Relaxed structures: P3121 Te(10-10) on Cmce Ba2PdF6(100)

4 cells of Te(10-10) on 3 of Ba2PdF6(100), with [0001] along [001]; the film is strained by +3.2% and +3.1% in the plane and −3.5% along its normal. The learned potential PET-MAD placed the film on the substrate, for up to three pairs of terminations. DFT then relaxed up to 6 Å on each side of the interface, with the rest of the substrate held and the rest of the film rigid, and the same atoms of each slab alone.

The interface (Ba36F108Pd18Te72), relaxed in r2SCAN+rVV10:
234
Lattice="6.1398 0 0 0 18.4229 0 0 0 61.44" pbc="T T F"
F 1.495 1.486 6.926
F 4.655 4.646 6.93
F 1.495 7.627 6.926
F 4.655 10.786 6.93
F 1.495 13.768 6.926
F 4.655 16.927 6.93
Ba 0.005 3.067 8.149
Ba 3.072 6.137 8.148
Ba 0.005 9.208 8.149
Ba 3.072 12.278 8.148
Ba 0.005 15.349 8.149
Ba 3.072 18.419 8.148
F 5.14 1 9.495
F 1.003 5.144 9.489
F 5.14 7.141 9.495
F 1.003 11.286 9.489
F 5.14 13.282 9.495
F 1.003 17.426 9.489
F 2.086 2.078 9.552
F 4.071 4.059 9.559
F 2.086 8.219 9.552
F 4.071 10.2 9.559
F 2.086 14.36 9.552
F 4.071 16.341 9.559
Pd 0.001 0 10.903
Pd 3.074 3.067 10.933
Pd 0.001 6.141 10.903
Pd 3.074 9.209 10.933
Pd 0.001 12.282 10.903
Pd 3.074 15.349 10.933
F 5.154 0.982 12.318
F 2.084 2.089 12.318
F 4.056 4.052 12.318
F 0.986 5.159 12.318
F 5.154 7.123 12.318
F 2.084 8.23 12.318
F 4.056 10.193 12.318
F 0.986 11.3 12.318
F 5.154 13.264 12.318
F 2.084 14.371 12.318
F 4.056 16.334 12.318
F 0.986 17.441 12.318
Ba 3.07 0 13.648
Ba 0 3.071 13.648
Ba 3.07 6.141 13.648
Ba 0 9.211 13.648
Ba 3.07 12.282 13.648
Ba 0 15.352 13.648
F 1.535 1.502 15.177
F 4.605 1.568 15.177
F 1.535 4.573 15.177
F 4.605 4.639 15.177
F 1.535 7.643 15.177
F 4.605 7.709 15.177
F 1.535 10.714 15.177
F 4.605 10.78 15.177
F 1.535 13.784 15.177
F 4.605 13.85 15.177
F 1.535 16.855 15.177
F 4.605 16.921 15.177
Ba 0 0 16.707
Ba 3.07 3.071 16.707
Ba 0 6.141 16.707
Ba 3.07 9.211 16.707
Ba 0 12.282 16.707
Ba 3.07 15.352 16.707
F 4.056 0.982 18.036
F 0.986 2.089 18.036
F 5.154 4.052 18.036
F 2.084 5.159 18.036
F 4.056 7.123 18.036
F 0.986 8.23 18.036
F 5.154 10.193 18.036
F 2.084 11.3 18.036
F 4.056 13.264 18.036
F 0.986 14.371 18.036
F 5.154 16.334 18.036
F 2.084 17.441 18.036
Pd 3.07 0 19.44
Pd 0 3.071 19.44
Pd 3.07 6.141 19.44
Pd 0 9.211 19.44
Pd 3.07 12.282 19.44
Pd 0 15.352 19.44
F 4.056 0.982 20.843
F 0.986 2.089 20.843
F 5.154 4.052 20.843
F 2.084 5.159 20.843
F 4.056 7.123 20.843
F 0.986 8.23 20.843
F 5.154 10.193 20.843
F 2.084 11.3 20.843
F 4.056 13.264 20.843
F 0.986 14.371 20.843
F 5.154 16.334 20.843
F 2.084 17.441 20.843
Ba 0 0 22.173
Ba 3.07 3.071 22.173
Ba 0 6.141 22.173
Ba 3.07 9.211 22.173
Ba 0 12.282 22.173
Ba 3.07 15.352 22.173
F 1.535 1.502 23.702
F 4.605 1.568 23.702
F 1.535 4.573 23.702
F 4.605 4.639 23.702
F 1.535 7.643 23.702
F 4.605 7.709 23.702
F 1.535 10.714 23.702
F 4.605 10.78 23.702
F 1.535 13.784 23.702
F 4.605 13.85 23.702
F 1.535 16.855 23.702
F 4.605 16.921 23.702
Ba 3.07 0 25.232
Ba 0 3.071 25.232
Ba 3.07 6.141 25.232
Ba 0 9.211 25.232
Ba 3.07 12.282 25.232
Ba 0 15.352 25.232
F 3.755 16.051 26.198
F 2.284 2.289 26.275
F 2.115 8.255 26.445
F 0.954 5.204 26.55
F 5.189 13.211 26.543
F 5.128 7.151 26.575
F 4.083 10.227 26.562
F 1.023 11.267 26.607
F 0.947 17.457 26.636
F 5.164 0.977 26.655
F 4.215 4.2 26.736
F 1.877 14.157 26.819
Pd 3.081 3.067 27.901
Pd 3.038 9.211 27.902
Pd 3.028 15.359 27.894
Pd 6.125 6.179 27.961
Pd 6.08 12.183 27.971
Pd 0.012 0.018 28.074
F 4.154 16.609 28.908
F 1.919 1.92 29.002
F 1.99 8.195 29.221
F 1.044 5.17 29.307
F 5.103 7.19 29.335
F 4.926 13.124 29.28
F 3.954 10.15 29.356
F 0.901 11.154 29.376
F 5.206 1.019 29.526
F 3.882 3.85 29.518
F 1.002 17.447 29.494
F 2.353 14.641 29.606
Ba 5.996 15.213 30.42
Ba 3.081 0.053 30.716
Ba 0.108 3.176 30.662
Ba 3.049 6.177 30.65
Ba 6.077 9.162 30.747
Ba 2.921 12.223 30.74
F 5.168 5.269 31.546
F 0.819 13.225 31.578
F 4.466 16.674 31.744
F 2.159 2.157 31.762
F 1.653 7.76 31.944
F 4.496 10.761 31.955
Te 0.219 1.253 33.88
Te 0.327 6.008 33.89
Te 0.243 10.853 33.952
Te 0.113 15.608 34.073
Te 4.279 13.687 34.698
Te 4.397 9.015 34.809
Te 4.363 4.443 34.883
Te 4.229 18.223 34.938
Te 2.345 10.747 35.801
Te 2.243 1.612 35.866
Te 2.324 6.223 35.872
Te 2.248 15.345 35.861
Te 0.282 3.909 37.645
Te 0.297 8.472 37.622
Te 0.294 13.062 37.642
Te 0.287 17.712 37.668
Te 4.407 2.139 38.62
Te 4.407 6.745 38.62
Te 4.407 11.35 38.62
Te 4.407 15.956 38.62
Te 2.373 3.874 39.614
Te 2.373 8.48 39.614
Te 2.373 13.086 39.614
Te 2.373 17.691 39.614
Te 0.323 1.572 41.353
Te 0.323 6.178 41.353
Te 0.323 10.784 41.353
Te 0.323 15.39 41.353
Te 4.407 4.442 42.351
Te 4.407 9.047 42.351
Te 4.407 13.653 42.351
Te 4.407 18.259 42.351
Te 2.373 1.571 43.345
Te 2.373 6.177 43.345
Te 2.373 10.783 43.345
Te 2.373 15.389 43.345
Te 0.323 3.875 45.084
Te 0.323 8.481 45.084
Te 0.323 13.087 45.084
Te 0.323 17.692 45.084
Te 4.407 2.139 46.082
Te 4.407 6.745 46.082
Te 4.407 11.35 46.082
Te 4.407 15.956 46.082
Te 2.373 3.874 47.076
Te 2.373 8.48 47.076
Te 2.373 13.086 47.076
Te 2.373 17.691 47.076
Te 0.323 1.572 48.815
Te 0.323 6.178 48.815
Te 0.323 10.784 48.815
Te 0.323 15.39 48.815
Te 4.407 4.442 49.813
Te 4.407 9.047 49.813
Te 4.407 13.653 49.813
Te 4.407 18.259 49.813
Te 2.388 1.592 50.776
Te 2.388 6.197 50.776
Te 2.388 10.803 50.776
Te 2.388 15.409 50.776
Te 0.383 3.895 52.556
Te 0.383 8.501 52.556
Te 0.383 13.107 52.556
Te 0.383 17.712 52.556
Te 4.507 2.155 53.628
Te 4.507 6.761 53.628
Te 4.507 11.366 53.628
Te 4.507 15.972 53.628
Te 2.455 3.802 54.491
Te 2.455 8.408 54.491
Te 2.455 13.013 54.491
Te 2.455 17.619 54.491

The strained slab of P3121 Te(10-10) alone (Te72), relaxed in r2SCAN+rVV10:
72
Lattice="6.1398 0 0 0 18.4229 0 0 0 33.6" pbc="T T F"
Te 0.177 1.524 6.528
Te 0.177 6.129 6.527
Te 0.179 10.736 6.527
Te 0.178 15.342 6.527
Te 4.276 4.471 7.435
Te 4.278 9.078 7.434
Te 4.278 13.683 7.434
Te 4.276 18.288 7.435
Te 2.23 1.604 8.458
Te 2.23 6.21 8.457
Te 2.232 10.816 8.457
Te 2.231 15.421 8.458
Te 0.225 3.909 10.234
Te 0.225 8.515 10.234
Te 0.225 13.121 10.234
Te 0.225 17.727 10.234
Te 4.34 2.163 11.209
Te 4.34 6.769 11.209
Te 4.34 11.374 11.209
Te 4.34 15.98 11.209
Te 2.307 3.898 12.203
Te 2.307 8.504 12.203
Te 2.307 13.11 12.203
Te 2.307 17.716 12.203
Te 0.257 1.597 13.943
Te 0.257 6.202 13.943
Te 0.257 10.808 13.943
Te 0.257 15.414 13.943
Te 4.34 4.466 14.94
Te 4.34 9.072 14.94
Te 4.34 13.677 14.94
Te 4.34 18.283 14.94
Te 2.307 1.596 15.934
Te 2.307 6.201 15.934
Te 2.307 10.807 15.934
Te 2.307 15.413 15.934
Te 0.257 3.9 17.674
Te 0.257 8.505 17.674
Te 0.257 13.111 17.674
Te 0.257 17.717 17.674
Te 4.34 2.163 18.671
Te 4.34 6.769 18.671
Te 4.34 11.374 18.671
Te 4.34 15.98 18.671
Te 2.307 3.898 19.665
Te 2.307 8.504 19.665
Te 2.307 13.11 19.665
Te 2.307 17.716 19.665
Te 0.257 1.597 21.405
Te 0.257 6.202 21.405
Te 0.257 10.808 21.405
Te 0.257 15.414 21.405
Te 4.34 4.466 22.402
Te 4.34 9.072 22.402
Te 4.34 13.677 22.402
Te 4.34 18.283 22.402
Te 2.321 1.616 23.365
Te 2.321 6.222 23.365
Te 2.321 10.828 23.365
Te 2.321 15.433 23.365
Te 0.317 3.92 25.145
Te 0.317 8.525 25.145
Te 0.317 13.131 25.145
Te 0.317 17.737 25.145
Te 4.441 2.179 26.217
Te 4.441 6.785 26.217
Te 4.441 11.39 26.217
Te 4.441 15.996 26.217
Te 2.389 3.826 27.08
Te 2.389 8.432 27.08
Te 2.389 13.038 27.08
Te 2.389 17.643 27.08
